Relaxed point defects in B (Pnnm)

Each is one defect in a periodic cell, named by the atoms that it adds and removes. Nearby atoms may have rearranged, and its site needn't be the most stable one. Unless it was free, the lattice is the bulk crystal's, which may come from another functional.

Ni in place of one B atom (B111Ni, charge +2, atomic moments summing to 0.8 μB), relaxed in r2SCAN:
112
Lattice="10.0631 0 0 5.0315 -5.5995 -6.9355 5.0315 5.5995 -6.9355" pbc="T T T"
B 11.836 -0.536 -11.801
B 16.839 -0.5 -11.842
B 13.352 0.537 -11.828
B 18.374 0.535 -11.848
B 8.35 -1.216 -11.267
B 11.766 1.232 -11.301
B 16.802 1.241 -11.273
B 13.409 -1.235 -11.247
B 9.199 -2.676 -10.357
B 11.841 -1.533 -10.385
B 16.87 -1.505 -10.407
B 10.885 -0.044 -10.401
B 15.92 -0.03 -10.401
B 9.236 0.052 -10.408
B 14.271 0.054 -10.398
B 8.297 1.533 -10.411
B 13.324 1.539 -10.398
B 10.939 2.684 -10.358
B 15.951 2.687 -10.416
B 14.237 -2.688 -10.319
B 8.354 -1.207 -9.536
B 13.387 -1.212 -9.517
B 11.764 1.235 -9.542
B 16.803 1.248 -9.538
B 6.775 -0.495 -8.967
B 11.804 -0.52 -8.961
B 8.32 0.539 -8.965
B 13.353 0.537 -8.959
B 15.836 -3.173 -8.535
B 10.851 -3.317 -8.381
B 9.311 -2.266 -8.388
B 14.303 -2.262 -8.378
B 10.817 2.301 -8.38
B 15.85 2.298 -8.381
B 9.294 3.334 -8.401
B 14.308 3.332 -8.378
B 9.279 -4.018 -7.808
B 14.255 -4.023 -7.83
B 10.893 -1.565 -7.813
B 5.841 -1.532 -7.816
B 9.241 1.583 -7.801
B 14.286 1.586 -7.801
B 5.808 4.065 -7.833
B 10.874 4.063 -7.813
Ni 6.077 -4.7 -7.318
B 8.446 -5.387 -6.961
B 6.747 -2.812 -7.016
B 8.401 -2.736 -6.959
B 13.475 -5.428 -6.935
B 10.839 -4.309 -6.937
B 11.76 -2.84 -6.939
B 13.419 -2.75 -6.921
B 9.34 -1.268 -6.946
B 14.361 -1.272 -6.924
B 6.704 -0.106 -6.935
B 11.726 -0.095 -6.927
B 8.411 0.117 -6.949
B 13.448 0.136 -6.94
B 5.776 1.289 -6.931
B 10.804 1.298 -6.93
B 6.715 2.816 -6.926
B 11.741 2.787 -6.93
B 8.38 2.866 -6.925
B 13.4 2.865 -6.932
B 9.298 4.336 -6.942
B 14.344 4.344 -6.926
B 11.749 5.491 -6.927
B 7.109 4.794 -6.675
B 9.262 -4.015 -6.065
B 14.29 -4.044 -6.069
B 5.862 -1.6 -6.083
B 10.887 -1.568 -6.075
B 9.239 1.586 -6.053
B 14.276 1.579 -6.053
B 10.87 4.07 -6.06
B 5.773 3.993 -5.987
B 5.828 -3.408 -5.582
B 10.842 -3.311 -5.495
B 4.278 -2.307 -5.497
B 9.294 -2.27 -5.503
B 5.773 2.268 -5.469
B 10.82 2.311 -5.476
B 4.227 3.318 -5.47
B 9.3 3.341 -5.47
B 6.772 -0.533 -4.911
B 11.817 -0.51 -4.929
B 8.313 0.533 -4.914
B 13.351 0.537 -4.897
B 3.319 -1.223 -4.334
B 8.353 -1.225 -4.341
B 6.733 1.226 -4.338
B 11.769 1.227 -4.344
B 4.176 -2.682 -3.522
B 9.204 -2.672 -3.488
B 6.808 -1.523 -3.469
B 11.818 -1.514 -3.495
B 4.205 0.042 -3.462
B 5.854 -0.05 -3.473
B 9.233 0.048 -3.48
B 10.879 -0.041 -3.509
B 8.292 1.524 -3.462
B 10.95 2.691 -3.479
B 3.258 1.529 -3.436
B 5.891 2.677 -3.442
B 3.312 -1.222 -2.596
B 8.358 -1.221 -2.601
B 6.736 1.223 -2.605
B 11.744 1.218 -2.582
B 1.687 -0.532 -2.062
B 6.773 -0.521 -2.038
B 3.28 0.508 -2.025
B 8.307 0.515 -2.036

Ni in place of one B atom (B111Ni, charge -3), loosely relaxed in r2SCAN:
112
Lattice="10.0631 0 0 5.0315 -5.5995 -6.9355 5.0315 5.5995 -6.9355" pbc="T T T"
B 16.852 -0.518 -11.862
B 18.345 0.551 -11.862
B 11.847 -0.551 -11.819
B 13.361 0.525 -11.844
B 13.408 -1.252 -11.255
B 8.359 -1.227 -11.272
B 11.771 1.238 -11.308
B 16.784 1.245 -11.277
B 10.908 2.7 -10.474
B 9.203 -2.7 -10.381
B 14.24 -2.692 -10.39
B 11.832 -1.524 -10.397
B 16.867 -1.505 -10.42
B 10.888 -0.033 -10.425
B 14.264 0.049 -10.402
B 15.921 -0.045 -10.411
B 9.226 0.058 -10.418
B 8.291 1.525 -10.424
B 13.318 1.519 -10.404
B 15.934 2.7 -10.363
B 15.936 -2.867 -10.305
B 11.766 1.241 -9.556
B 8.355 -1.208 -9.539
B 13.387 -1.223 -9.526
B 16.798 1.239 -9.542
B 6.773 -0.512 -8.972
B 11.798 -0.514 -8.973
B 8.317 0.547 -8.974
B 13.342 0.527 -8.965
B 15.828 -3.175 -8.51
B 10.811 -3.302 -8.382
B 9.292 -2.254 -8.387
B 14.274 -2.267 -8.388
B 10.833 2.278 -8.395
B 15.848 2.274 -8.38
B 9.308 3.321 -8.39
B 14.332 3.351 -8.375
B 14.097 -3.965 -7.868
B 9.254 -4.039 -7.796
B 5.856 -1.555 -7.819
B 10.864 -1.538 -7.8
B 9.262 1.564 -7.815
B 14.282 1.558 -7.795
B 10.912 4.026 -7.817
B 5.832 4.071 -7.802
Ni 5.729 -4.619 -7.23
B 8.49 -5.523 -6.967
B 6.731 -2.869 -7.002
B 10.826 1.289 -6.954
B 13.501 -5.442 -6.937
B 10.826 -4.301 -6.943
B 8.377 -2.754 -6.949
B 11.72 -2.813 -6.932
B 13.355 -2.725 -6.93
B 9.299 -1.279 -6.929
B 14.351 -1.301 -6.926
B 6.694 -0.133 -6.922
B 11.737 -0.106 -6.93
B 8.39 0.112 -6.904
B 13.448 0.091 -6.91
B 5.777 1.268 -6.949
B 11.772 2.749 -6.948
B 6.733 2.781 -6.939
B 8.399 2.844 -6.942
B 13.422 2.837 -6.93
B 9.382 4.297 -6.945
B 14.348 4.317 -6.921
B 11.772 5.527 -6.917
B 6.927 5.23 -6.709
B 9.251 -4.048 -6.072
B 14.21 -4.018 -6.085
B 5.866 -1.619 -6.084
B 10.857 -1.539 -6.07
B 9.27 1.57 -6.073
B 14.287 1.55 -6.069
B 10.913 4.019 -6.078
B 5.824 4.006 -6.033
B 5.809 -3.385 -5.571
B 10.815 -3.318 -5.487
B 4.277 -2.34 -5.509
B 9.299 -2.277 -5.493
B 5.798 2.24 -5.493
B 10.855 2.262 -5.496
B 4.275 3.332 -5.48
B 9.317 3.32 -5.5
B 6.773 -0.555 -4.929
B 11.801 -0.518 -4.9
B 8.298 0.511 -4.934
B 13.345 0.524 -4.891
B 6.702 1.234 -4.359
B 3.314 -1.243 -4.327
B 8.357 -1.237 -4.328
B 11.76 1.231 -4.326
B 4.188 -2.694 -3.583
B 9.206 -2.698 -3.494
B 6.798 -1.524 -3.487
B 11.824 -1.517 -3.452
B 5.85 -0.068 -3.484
B 4.193 0.028 -3.459
B 10.878 -0.039 -3.467
B 9.215 0.055 -3.478
B 8.281 1.516 -3.503
B 3.248 1.51 -3.438
B 5.873 2.693 -3.399
B 3.321 -1.267 -2.6
B 8.36 -1.23 -2.596
B 6.712 1.225 -2.636
B 11.736 1.214 -2.538
B 8.254 0.561 -2.056
B 1.728 -0.528 -2.009
B 6.773 -0.533 -2.033
B 3.275 0.481 -2.017

Ni in place of one B atom (B111Ni, charge -2, atomic moments summing to 2.2 μB), relaxed in r2SCAN:
112
Lattice="10.0631 0 0 5.0315 -5.5995 -6.9355 5.0315 5.5995 -6.9355" pbc="T T T"
B 12.105 -0.118 -13.254
B 16.856 -0.51 -11.86
B 13.322 0.51 -11.9
B 18.372 0.548 -11.848
B 11.843 -0.622 -11.725
B 8.37 -1.217 -11.277
B 16.796 1.241 -11.28
B 11.724 1.287 -11.255
B 13.429 -1.331 -11.2
B 9.207 -2.689 -10.399
B 16.868 -1.511 -10.428
B 10.899 -0.045 -10.382
B 14.251 0.047 -10.418
B 15.913 -0.043 -10.424
B 9.239 0.055 -10.402
B 8.293 1.526 -10.404
B 13.319 1.506 -10.439
B 10.906 2.712 -10.417
B 15.939 2.701 -10.371
B 14.245 -2.708 -10.339
B 11.835 -1.532 -10.326
B 11.764 1.291 -9.553
B 8.353 -1.215 -9.545
B 13.421 -1.243 -9.515
B 16.795 1.229 -9.547
B 6.763 -0.526 -8.98
B 8.314 0.535 -8.966
B 13.331 0.545 -8.961
B 11.829 -0.501 -8.923
B 15.803 -3.232 -8.495
B 10.824 -3.307 -8.385
B 9.3 -2.259 -8.39
B 14.286 -2.252 -8.372
B 10.849 2.295 -8.374
B 15.835 2.278 -8.399
B 9.31 3.336 -8.387
B 14.333 3.329 -8.385
B 14.141 -3.962 -7.882
B 5.85 4.051 -7.862
B 9.264 -4.023 -7.813
B 5.853 -1.575 -7.825
B 10.873 -1.554 -7.804
B 9.266 1.579 -7.809
B 14.279 1.573 -7.812
B 10.908 4.036 -7.811
Ni 5.761 -4.716 -7.194
B 13.49 -5.439 -6.976
B 10.845 -4.3 -6.954
B 6.725 -2.886 -6.989
B 8.382 -2.752 -6.959
B 11.753 -0.093 -6.984
B 5.784 1.283 -6.96
B 6.732 2.789 -6.967
B 8.566 -5.458 -6.879
B 11.743 -2.811 -6.941
B 13.379 -2.727 -6.934
B 9.316 -1.273 -6.941
B 14.36 -1.283 -6.925
B 6.699 -0.124 -6.917
B 8.402 0.118 -6.928
B 13.448 0.116 -6.915
B 10.829 1.295 -6.945
B 11.777 2.768 -6.93
B 8.394 2.855 -6.949
B 13.434 2.867 -6.931
B 9.373 4.312 -6.934
B 14.411 4.348 -6.95
B 11.772 5.512 -6.922
B 9.304 -4.001 -6.076
B 14.226 -4.017 -6.083
B 5.859 -1.625 -6.083
B 10.871 -1.55 -6.073
B 9.264 1.579 -6.072
B 14.299 1.579 -6.069
B 5.88 4.024 -6.073
B 10.903 4.031 -6.068
B 5.807 -3.396 -5.561
B 10.848 -3.312 -5.505
B 4.274 -2.314 -5.499
B 9.302 -2.275 -5.505
B 5.813 2.26 -5.509
B 10.847 2.277 -5.486
B 4.306 3.345 -5.492
B 9.302 3.322 -5.496
B 6.778 -0.537 -4.933
B 11.809 -0.524 -4.926
B 8.31 0.522 -4.928
B 13.35 0.533 -4.913
B 6.719 1.248 -4.357
B 3.314 -1.231 -4.336
B 8.356 -1.235 -4.337
B 11.771 1.227 -4.343
B 4.175 -2.681 -3.51
B 9.211 -2.707 -3.527
B 6.795 -1.513 -3.492
B 11.825 -1.511 -3.482
B 5.849 -0.051 -3.492
B 4.194 0.037 -3.47
B 9.225 0.041 -3.48
B 10.886 -0.044 -3.495
B 3.259 1.516 -3.458
B 8.293 1.506 -3.482
B 5.874 2.69 -3.385
B 10.94 2.691 -3.422
B 3.306 -1.226 -2.595
B 8.358 -1.244 -2.607
B 6.719 1.221 -2.634
B 11.751 1.21 -2.585
B 1.697 -0.543 -2.037
B 6.768 -0.532 -2.042
B 3.276 0.507 -2.017
B 8.259 0.535 -2.048

Ni in place of one B atom (B111Ni, atomic moments summing to 0.8 μB), loosely relaxed in r2SCAN:
112
Lattice="10.0631 0 0 5.0315 -5.5995 -6.9355 5.0315 5.5995 -6.9355" pbc="T T T"
B 13.336 0.504 -11.859
B 11.751 -0.546 -11.831
B 16.823 -0.533 -11.822
B 18.327 0.526 -11.819
B 8.347 -1.237 -11.26
B 13.361 -1.225 -11.274
B 11.742 1.206 -11.292
B 16.779 1.208 -11.251
B 9.196 -2.699 -10.379
B 14.225 -2.682 -10.395
B 11.819 -1.514 -10.381
B 16.858 -1.532 -10.384
B 15.904 -0.06 -10.384
B 9.222 0.038 -10.388
B 10.879 -0.044 -10.374
B 14.254 0.036 -10.408
B 8.284 1.511 -10.391
B 13.314 1.52 -10.422
B 10.937 2.687 -10.432
B 15.944 2.665 -10.432
B 8.345 -1.232 -9.523
B 13.375 -1.231 -9.531
B 11.763 1.228 -9.534
B 16.787 1.224 -9.519
B 13.347 0.53 -8.97
B 6.759 -0.543 -8.946
B 11.805 -0.514 -8.945
B 8.308 0.521 -8.947
B 10.851 -3.298 -8.366
B 9.287 -2.269 -8.365
B 14.323 -2.318 -8.368
B 10.835 2.29 -8.386
B 15.861 2.285 -8.374
B 9.29 3.33 -8.377
B 14.339 3.35 -8.377
B 15.863 -3.421 -8.294
B 9.319 -3.994 -7.803
B 14.213 -4.028 -7.783
B 5.856 -1.627 -7.789
B 10.861 -1.555 -7.799
B 9.254 1.581 -7.804
B 14.291 1.589 -7.807
B 5.862 4.034 -7.799
B 10.887 4.035 -7.809
B 8.547 -5.431 -7.002
B 13.449 0.128 -6.999
B 13.479 -5.441 -6.899
B 10.846 -4.302 -6.924
B 6.725 -2.874 -6.866
B 8.38 -2.753 -6.913
B 11.742 -2.807 -6.931
B 13.376 -2.722 -6.936
B 9.312 -1.271 -6.921
B 14.356 -1.28 -6.947
B 6.689 -0.119 -6.917
B 11.733 -0.099 -6.932
B 8.398 0.119 -6.931
B 5.782 1.292 -6.928
B 10.816 1.293 -6.936
B 6.725 2.798 -6.918
B 11.763 2.771 -6.942
B 8.38 2.857 -6.93
B 13.42 2.868 -6.935
B 9.347 4.319 -6.936
B 14.403 4.353 -6.911
B 11.755 5.498 -6.941
Ni 5.775 -4.713 -6.641
B 9.264 -4.018 -6.059
B 5.837 -1.569 -6.052
B 10.867 -1.558 -6.068
B 9.255 1.582 -6.066
B 14.281 1.574 -6.061
B 10.887 4.036 -6.062
B 14.135 -3.969 -5.993
B 5.843 4.044 -6.01
B 10.835 -3.319 -5.486
B 4.223 -2.259 -5.497
B 9.298 -2.275 -5.485
B 5.781 2.282 -5.483
B 10.835 2.29 -5.492
B 4.264 3.313 -5.485
B 9.299 3.326 -5.489
B 5.739 -3.221 -5.361
B 6.765 -0.513 -4.898
B 11.812 -0.505 -4.944
B 8.309 0.534 -4.913
B 13.353 0.541 -4.906
B 3.343 -1.227 -4.365
B 8.346 -1.218 -4.326
B 6.727 1.236 -4.333
B 11.777 1.237 -4.338
B 4.18 -2.706 -3.556
B 9.198 -2.685 -3.501
B 11.844 -1.557 -3.549
B 6.801 -1.514 -3.454
B 10.883 -0.055 -3.511
B 4.199 0.04 -3.469
B 5.852 -0.041 -3.457
B 9.229 0.053 -3.476
B 8.285 1.526 -3.475
B 5.874 2.693 -3.464
B 10.896 2.69 -3.457
B 3.244 1.511 -3.439
B 3.36 -1.297 -2.655
B 8.361 -1.219 -2.592
B 6.735 1.237 -2.599
B 11.745 1.218 -2.579
B 1.744 -0.639 -2.175
B 6.779 -0.512 -2.019
B 3.319 0.5 -1.995
B 8.303 0.543 -2.031
B 2.008 0.008 -0.709

Cr in place of one B atom (B111Cr, charge +3, atomic moments summing to 1.8 μB), loosely relaxed in r2SCAN:
112
Lattice="10.0631 0 0 5.0315 -5.5995 -6.9355 5.0315 5.5995 -6.9355" pbc="T T T"
B 11.814 -0.529 -11.824
B 16.829 -0.506 -11.83
B 13.349 0.533 -11.841
B 18.353 0.539 -11.836
B 8.345 -1.217 -11.265
B 13.398 -1.218 -11.26
B 11.748 1.229 -11.299
B 16.791 1.235 -11.268
B 9.194 -2.668 -10.351
B 11.822 -1.522 -10.383
B 16.858 -1.514 -10.396
B 10.873 -0.04 -10.391
B 15.91 -0.036 -10.396
B 9.226 0.056 -10.403
B 14.265 0.059 -10.4
B 8.283 1.536 -10.402
B 13.312 1.544 -10.423
B 10.921 2.693 -10.424
B 15.944 2.686 -10.437
B 14.229 -2.679 -10.342
B 8.346 -1.21 -9.531
B 13.377 -1.208 -9.529
B 11.757 1.242 -9.545
B 16.792 1.239 -9.535
B 6.767 -0.517 -8.957
B 11.8 -0.508 -8.956
B 8.308 0.54 -8.961
B 13.338 0.547 -8.969
B 10.841 -3.305 -8.381
B 15.84 -3.319 -8.386
B 9.291 -2.262 -8.378
B 14.32 -2.264 -8.378
B 10.819 2.304 -8.389
B 15.83 2.277 -8.407
B 9.31 3.338 -8.421
B 14.302 3.329 -8.4
B 5.818 4.012 -7.873
B 9.276 -4.005 -7.807
B 14.244 -3.991 -7.833
B 5.849 -1.583 -7.805
B 10.876 -1.555 -7.808
B 9.233 1.59 -7.815
B 14.272 1.598 -7.81
B 10.866 4.069 -7.824
B 13.513 -5.376 -6.94
B 8.424 -5.343 -6.948
Cr 5.935 -4.971 -6.946
B 10.841 -4.303 -6.937
B 6.724 -2.885 -6.939
B 11.75 -2.825 -6.936
B 8.38 -2.739 -6.937
B 13.398 -2.723 -6.937
B 9.325 -1.262 -6.936
B 14.358 -1.259 -6.936
B 6.694 -0.121 -6.932
B 11.71 -0.089 -6.931
B 8.4 0.12 -6.94
B 13.442 0.155 -6.944
B 5.768 1.276 -6.937
B 10.793 1.309 -6.937
B 6.697 2.785 -6.936
B 11.737 2.799 -6.937
B 8.391 2.881 -6.932
B 13.401 2.899 -6.935
B 9.301 4.334 -6.935
B 14.414 4.364 -6.935
B 7.373 4.456 -6.875
B 11.767 5.49 -6.931
B 9.274 -4.008 -6.064
B 5.848 -1.586 -6.071
B 10.876 -1.556 -6.068
B 9.234 1.59 -6.051
B 14.269 1.595 -6.058
B 10.865 4.07 -6.051
B 14.246 -3.992 -6.039
B 5.81 4.002 -5.999
B 5.779 -3.324 -5.492
B 10.843 -3.308 -5.492
B 4.259 -2.266 -5.494
B 9.292 -2.266 -5.496
B 5.764 2.268 -5.463
B 10.825 2.301 -5.482
B 4.237 3.324 -5.468
B 9.317 3.333 -5.446
B 6.768 -0.515 -4.914
B 11.803 -0.502 -4.921
B 8.308 0.542 -4.912
B 13.342 0.55 -4.901
B 3.312 -1.208 -4.341
B 8.345 -1.21 -4.339
B 6.727 1.237 -4.339
B 11.759 1.243 -4.333
B 4.165 -2.677 -3.531
B 9.194 -2.667 -3.527
B 6.795 -1.514 -3.477
B 11.819 -1.518 -3.495
B 5.845 -0.038 -3.475
B 10.871 -0.037 -3.49
B 4.2 0.056 -3.469
B 9.225 0.057 -3.473
B 8.282 1.536 -3.468
B 3.249 1.541 -3.442
B 5.881 2.685 -3.43
B 10.922 2.692 -3.442
B 3.326 -1.216 -2.607
B 8.347 -1.217 -2.604
B 6.727 1.232 -2.607
B 11.744 1.227 -2.579
B 1.731 -0.526 -2.058
B 6.764 -0.511 -2.042
B 3.275 0.521 -2.028
B 8.288 0.534 -2.038

Cr in place of one B atom (B111Cr, charge +1, atomic moments summing to 3.3 μB), loosely relaxed in r2SCAN:
112
Lattice="10.0631 0 0 5.0315 -5.5995 -6.9355 5.0315 5.5995 -6.9355" pbc="T T T"
B 16.844 -0.516 -11.856
B 11.788 -0.515 -11.838
B 13.331 0.535 -11.84
B 18.383 0.526 -11.834
B 8.359 -1.228 -11.278
B 13.372 -1.216 -11.267
B 11.751 1.227 -11.263
B 16.8 1.234 -11.278
B 9.198 -2.691 -10.449
B 14.225 -2.686 -10.411
B 11.822 -1.52 -10.404
B 16.867 -1.532 -10.427
B 9.225 0.036 -10.384
B 10.876 -0.043 -10.386
B 14.257 0.047 -10.409
B 15.908 -0.038 -10.431
B 8.275 1.523 -10.379
B 13.312 1.522 -10.394
B 10.905 2.687 -10.428
B 15.945 2.687 -10.387
B 8.341 -1.242 -9.544
B 13.378 -1.232 -9.536
B 11.763 1.232 -9.524
B 16.776 1.221 -9.542
B 6.695 -0.574 -9.009
B 11.807 -0.527 -8.959
B 13.352 0.517 -8.96
B 8.287 0.514 -8.929
B 10.83 -3.335 -8.381
B 15.821 -3.332 -8.385
B 9.301 -2.282 -8.393
B 14.284 -2.308 -8.381
B 10.838 2.321 -8.397
B 15.86 2.287 -8.377
B 14.325 3.322 -8.375
B 9.308 3.379 -8.39
B 5.752 -1.614 -7.893
B 9.245 1.693 -7.881
B 14.266 -4.054 -7.809
B 9.229 -4.013 -7.812
B 10.908 -1.612 -7.818
B 14.303 1.556 -7.807
B 5.834 4.04 -7.812
B 10.886 4.045 -7.809
B 8.393 -5.464 -6.942
B 13.434 -5.482 -6.941
B 5.769 -4.322 -6.938
B 10.788 -4.331 -6.94
B 11.749 -2.88 -6.939
B 6.682 -2.793 -6.937
B 13.389 -2.779 -6.938
B 8.359 -2.711 -6.935
B 9.408 -1.32 -6.932
B 14.336 -1.291 -6.937
Cr 7.145 -0.312 -6.943
B 11.745 -0.113 -6.931
B 13.438 0.116 -6.943
B 9.162 0.3 -6.913
B 5.807 1.284 -6.94
B 10.752 1.267 -6.936
B 6.722 2.771 -6.938
B 11.749 2.757 -6.937
B 13.413 2.82 -6.937
B 8.374 2.899 -6.937
B 14.34 4.312 -6.936
B 9.32 4.354 -6.938
B 6.691 5.498 -6.933
B 11.719 5.481 -6.935
B 14.265 -4.054 -6.064
B 9.23 -4.015 -6.061
B 10.91 -1.615 -6.057
B 14.304 1.554 -6.067
B 5.834 4.039 -6.066
B 10.886 4.047 -6.07
B 5.753 -1.614 -5.987
B 9.25 1.704 -5.986
B 5.76 -3.335 -5.49
B 10.834 -3.342 -5.495
B 4.223 -2.312 -5.494
B 9.305 -2.292 -5.477
B 5.8 2.282 -5.5
B 10.844 2.322 -5.477
B 4.265 3.317 -5.501
B 9.311 3.382 -5.484
B 8.291 0.512 -4.951
B 6.699 -0.57 -4.869
B 11.81 -0.525 -4.915
B 13.355 0.52 -4.915
B 11.763 1.231 -4.353
B 3.315 -1.233 -4.336
B 8.34 -1.245 -4.327
B 6.713 1.221 -4.338
B 4.162 -2.687 -3.471
B 6.802 -1.532 -3.452
B 11.822 -1.521 -3.47
B 4.195 0.046 -3.466
B 9.225 0.034 -3.492
B 10.876 -0.044 -3.489
B 3.249 1.522 -3.481
B 8.277 1.522 -3.498
B 5.883 2.687 -3.472
B 9.197 -2.691 -3.442
B 5.846 -0.039 -3.448
B 10.907 2.688 -3.44
B 3.31 -1.217 -2.604
B 8.359 -1.23 -2.595
B 6.739 1.234 -2.603
B 11.752 1.227 -2.615
B 1.723 -0.518 -2.037
B 6.778 -0.52 -2.021
B 3.266 0.533 -2.034
B 8.318 0.523 -2.043

Cr in place of one B atom (B111Cr, charge -1, atomic moments summing to 3.1 μB), loosely relaxed in r2SCAN:
112
Lattice="10.0631 0 0 5.0315 -5.5995 -6.9355 5.0315 5.5995 -6.9355" pbc="T T T"
B 11.792 -0.515 -11.831
B 16.85 -0.51 -11.841
B 13.338 0.538 -11.835
B 18.376 0.526 -11.805
B 8.368 -1.221 -11.258
B 13.378 -1.216 -11.268
B 11.753 1.226 -11.257
B 16.803 1.238 -11.254
B 9.207 -2.69 -10.452
B 14.229 -2.703 -10.457
B 11.822 -1.519 -10.4
B 16.865 -1.529 -10.415
B 10.876 -0.041 -10.373
B 14.262 0.04 -10.401
B 15.916 -0.043 -10.41
B 13.324 1.518 -10.386
B 10.907 2.688 -10.394
B 15.941 2.689 -10.413
B 9.217 0.041 -10.342
B 8.275 1.508 -10.331
B 8.347 -1.27 -9.534
B 13.378 -1.246 -9.538
B 11.777 1.233 -9.522
B 16.769 1.233 -9.518
B 6.692 -0.597 -8.993
B 11.809 -0.531 -8.955
B 13.357 0.513 -8.954
B 8.284 0.518 -8.835
B 15.813 -3.354 -8.387
B 10.816 -3.319 -8.385
B 9.298 -2.27 -8.394
B 14.27 -2.326 -8.383
B 10.877 2.322 -8.369
B 15.863 2.283 -8.381
B 14.346 3.335 -8.383
B 9.317 3.365 -8.38
B 5.728 -1.658 -7.897
B 14.255 -4.067 -7.816
B 9.221 -4.012 -7.805
B 10.896 -1.576 -7.807
B 14.302 1.564 -7.798
B 9.325 1.684 -7.83
B 5.853 4.043 -7.809
B 10.899 4.063 -7.81
B 8.402 -5.461 -6.942
B 13.437 -5.485 -6.939
B 5.764 -4.334 -6.937
B 10.798 -4.31 -6.938
B 11.736 -2.858 -6.937
B 6.675 -2.808 -6.938
B 13.376 -2.792 -6.937
B 8.352 -2.695 -6.938
B 9.375 -1.269 -6.936
B 14.335 -1.312 -6.937
Cr 6.997 -0.344 -6.935
B 11.756 -0.091 -6.931
B 13.451 0.105 -6.943
B 8.834 0.289 -6.931
B 5.794 1.298 -6.937
B 10.841 1.308 -6.938
B 6.736 2.757 -6.936
B 11.794 2.804 -6.938
B 8.395 2.888 -6.937
B 13.434 2.854 -6.938
B 14.358 4.32 -6.937
B 9.333 4.357 -6.937
B 6.697 5.494 -6.932
B 11.729 5.502 -6.935
B 14.256 -4.068 -6.057
B 9.221 -4.012 -6.068
B 10.896 -1.577 -6.071
B 14.301 1.564 -6.074
B 5.853 4.043 -6.069
B 10.899 4.064 -6.068
B 5.729 -1.658 -5.98
B 9.327 1.687 -6.043
B 5.753 -3.356 -5.488
B 10.816 -3.321 -5.489
B 4.21 -2.33 -5.492
B 9.298 -2.274 -5.48
B 5.799 2.283 -5.493
B 10.881 2.32 -5.506
B 4.283 3.332 -5.493
B 9.32 3.363 -5.495
B 8.284 0.52 -5.042
B 6.693 -0.595 -4.883
B 11.813 -0.525 -4.921
B 13.36 0.519 -4.92
B 6.706 1.232 -4.358
B 11.777 1.234 -4.355
B 8.345 -1.272 -4.34
B 3.315 -1.245 -4.336
B 6.801 -1.529 -3.46
B 11.822 -1.519 -3.479
B 4.199 0.04 -3.473
B 5.853 -0.044 -3.465
B 9.217 0.04 -3.534
B 10.876 -0.042 -3.503
B 3.261 1.518 -3.486
B 8.276 1.508 -3.545
B 5.879 2.687 -3.464
B 10.907 2.688 -3.47
B 4.166 -2.702 -3.426
B 9.207 -2.691 -3.426
B 3.314 -1.217 -2.606
B 8.369 -1.221 -2.616
B 6.741 1.238 -2.623
B 11.753 1.225 -2.62
B 8.312 0.523 -2.071
B 1.726 -0.52 -2.045
B 6.786 -0.514 -2.034
B 3.272 0.533 -2.039

Cr in place of one B atom (B111Cr, atomic moments summing to 2.5 μB), loosely relaxed in r2SCAN:
112
Lattice="10.0631 0 0 5.0315 -5.5995 -6.9355 5.0315 5.5995 -6.9355" pbc="T T T"
B 11.792 -0.516 -11.834
B 16.845 -0.516 -11.846
B 13.337 0.534 -11.839
B 18.383 0.529 -11.814
B 8.366 -1.22 -11.266
B 13.378 -1.219 -11.269
B 11.752 1.223 -11.26
B 16.807 1.237 -11.264
B 9.199 -2.689 -10.438
B 14.229 -2.697 -10.45
B 11.826 -1.52 -10.402
B 16.868 -1.535 -10.425
B 9.223 0.038 -10.358
B 10.878 -0.044 -10.377
B 14.261 0.042 -10.405
B 15.913 -0.038 -10.423
B 13.319 1.518 -10.394
B 10.907 2.682 -10.4
B 15.947 2.686 -10.386
B 8.275 1.515 -10.347
B 8.341 -1.249 -9.534
B 13.38 -1.243 -9.538
B 11.774 1.231 -9.524
B 16.778 1.22 -9.524
B 6.692 -0.592 -9.007
B 11.81 -0.532 -8.956
B 13.356 0.517 -8.958
B 8.294 0.519 -8.856
B 15.818 -3.351 -8.388
B 10.83 -3.325 -8.379
B 9.296 -2.275 -8.381
B 14.275 -2.323 -8.385
B 10.871 2.315 -8.371
B 15.857 2.297 -8.377
B 14.332 3.341 -8.377
B 9.315 3.359 -8.38
B 15.8 -1.658 -7.914
B 14.261 -4.063 -7.813
B 9.234 -4.013 -7.809
B 10.898 -1.591 -7.814
B 14.29 1.578 -7.806
B 9.311 1.677 -7.838
B 5.842 4.047 -7.813
B 10.895 4.057 -7.81
B 8.403 -5.466 -6.943
B 13.436 -5.478 -6.943
B 5.77 -4.33 -6.938
B 10.798 -4.32 -6.939
B 11.744 -2.861 -6.938
B 6.68 -2.806 -6.937
B 13.386 -2.782 -6.937
B 8.359 -2.714 -6.936
B 9.392 -1.274 -6.933
B 14.347 -1.304 -6.936
Cr 6.989 -0.315 -6.94
B 11.758 -0.093 -6.931
B 13.45 0.106 -6.944
B 8.839 0.282 -6.927
B 5.773 1.31 -6.94
B 10.828 1.295 -6.938
B 6.731 2.771 -6.939
B 11.783 2.794 -6.938
B 8.391 2.89 -6.938
B 13.425 2.857 -6.937
B 14.355 4.327 -6.936
B 9.332 4.353 -6.937
B 6.699 5.497 -6.932
B 11.725 5.491 -6.933
B 14.26 -4.064 -6.059
B 9.234 -4.015 -6.063
B 10.9 -1.594 -6.062
B 14.29 1.577 -6.068
B 5.843 4.046 -6.064
B 10.895 4.057 -6.069
B 5.737 -1.658 -5.964
B 9.314 1.681 -6.035
B 5.757 -3.354 -5.487
B 10.833 -3.331 -5.496
B 4.214 -2.326 -5.489
B 9.3 -2.283 -5.49
B 5.797 2.292 -5.501
B 10.875 2.313 -5.504
B 4.272 3.336 -5.498
B 9.317 3.357 -5.496
B 8.291 0.518 -5.023
B 6.695 -0.589 -4.868
B 11.813 -0.528 -4.919
B 13.359 0.521 -4.917
B 6.714 1.221 -4.354
B 11.773 1.231 -4.354
B 8.34 -1.253 -4.336
B 3.316 -1.242 -4.334
B 9.199 -2.688 -3.454
B 6.803 -1.536 -3.452
B 11.826 -1.52 -3.473
B 4.198 0.043 -3.47
B 5.849 -0.039 -3.453
B 9.222 0.037 -3.517
B 10.878 -0.044 -3.499
B 3.256 1.519 -3.48
B 8.276 1.514 -3.53
B 5.885 2.687 -3.47
B 10.909 2.683 -3.464
B 4.165 -2.696 -3.438
B 3.316 -1.219 -2.603
B 8.366 -1.222 -2.607
B 6.745 1.237 -2.615
B 11.753 1.223 -2.619
B 8.318 0.525 -2.062
B 1.727 -0.518 -2.041
B 6.779 -0.519 -2.03
B 3.272 0.531 -2.035
